Relaxed surfaces of Cu2GaInTe4 (I-4)

Miller indices refer to the conventional cell with roughly a = 6.1 Å, c = 12.2 Å. A slab's termination, or an adsorbate's site, needn't be the most stable one. Unless it was free, the lattice is the bulk crystal's, which may come from another functional.

A (110) slab (6 Cu, 3 Ga, 3 In and 12 Te atoms), relaxed in r2SCAN with the first 8 atoms held:
24
Lattice="7.5103 0 0 -2.5064 7.0797 0 0 0 25.3685" pbc="T T F"
Te 2.575 6.195 11.505
Cu 0 0 11.654
Ga 2.502 3.54 11.654
Te 0.023 2.585 11.802
In 3.755 0 13.821
Cu -1.253 3.54 13.821
Te -1.389 6.108 13.778
Te 3.791 2.811 13.864
Te 0.002 2.653 7.13
Te 2.408 6.191 7.12
Ga 7.076 0.183 7.899
Cu 2.138 3.823 7.917
Cu 1.397 7.016 9.337
Te 3.642 2.535 9.483
In -1.253 3.57 9.477
Te -1.143 6.374 9.564
Te 0.157 2.682 15.818
Ga -0.011 0.039 15.974
Cu 2.674 3.467 16.136
Te 2.543 6.099 16.123
Cu 3.436 0.31 17.532
In 5.751 3.706 17.535
Te -1.302 6.379 18.183
Te 3.466 2.624 18.441

A (101) slab (6 Cu, 3 Ga, 3 In and 12 Te atoms), relaxed in r2SCAN with the first 11 atoms held:
24
Lattice="6.1303 0 0 -3.0652 6.8563 0 0 0 30.2535" pbc="T T F"
Te 1.668 4.82 11.525
Cu 3.065 2.743 12.116
Te 1.608 0.693 12.654
Ga 0 5.486 13.487
Te 4.462 3.517 14.132
In 0 1.373 14.858
Te 1.458 6.058 15.638
Cu 3.065 4.116 16.229
Te 1.668 2.079 17.008
Cu 3.065 0.002 17.6
Te -1.458 4.809 18.137
Te 1.716 3.479 7.249
Te -1.758 6.253 8.492
Ga 2.651 1.581 8.635
In 0.003 4.227 9.311
Te 4.643 1.963 10.231
Cu -2.991 6.789 10.706
Ga -0.004 2.762 18.955
Te 4.526 0.718 19.601
In 3.22 5.498 20.466
Te 1.532 3.274 21.069
Cu 2.71 0.875 21.334
Cu -0.053 4.874 22.019
Te -1.764 6.343 22.862

A (102) slab (10 Cu, 5 Ga, 5 In and 20 Te atoms), relaxed in r2SCAN with the first 8 atoms held:
40
Lattice="6.1303 0 0 0 17.343 0 0 0 23.2455" pbc="T T F"
Te 1.608 0.054 11.506
Cu 3.065 2.169 11.644
Cu 3.065 6.505 11.644
In 3.065 10.84 11.644
Te 1.397 13.104 11.634
Ga 3.065 15.176 11.644
Te 1.668 4.326 11.74
Te 1.458 8.534 11.697
Te 1.318 12.766 7.039
Te 1.337 0.1 7.145
Te 1.571 4.326 7.097
Te 1.386 8.642 7.213
Cu 2.558 6.518 7.841
Ga 2.683 2.151 7.939
Cu 2.59 10.766 7.901
In 2.54 15.006 7.87
Te 4.674 10.924 9.343
Cu 0.17 12.98 9.34
Ga 0.031 8.72 9.389
Cu 0.061 17.267 9.424
In 6.128 4.454 9.455
Te 4.443 6.657 9.485
Te 4.635 2.018 9.602
Te 4.747 15.116 9.552
Te 4.758 6.577 13.619
Te 4.475 2.178 13.784
Ga 6.079 4.241 13.79
Cu 0.106 8.69 13.914
Te 4.756 10.85 13.908
Cu 0.079 13.046 13.888
Te 4.524 15.028 13.854
In 0.114 17.278 13.957
In 2.59 6.55 15.305
Cu 2.577 2.13 15.442
Ga 2.628 11.056 15.391
Cu 2.563 15.207 15.435
Te 1.301 4.227 16.067
Te 1.373 13.104 16.133
Te 1.391 8.88 16.174
Te 1.544 0.004 16.292
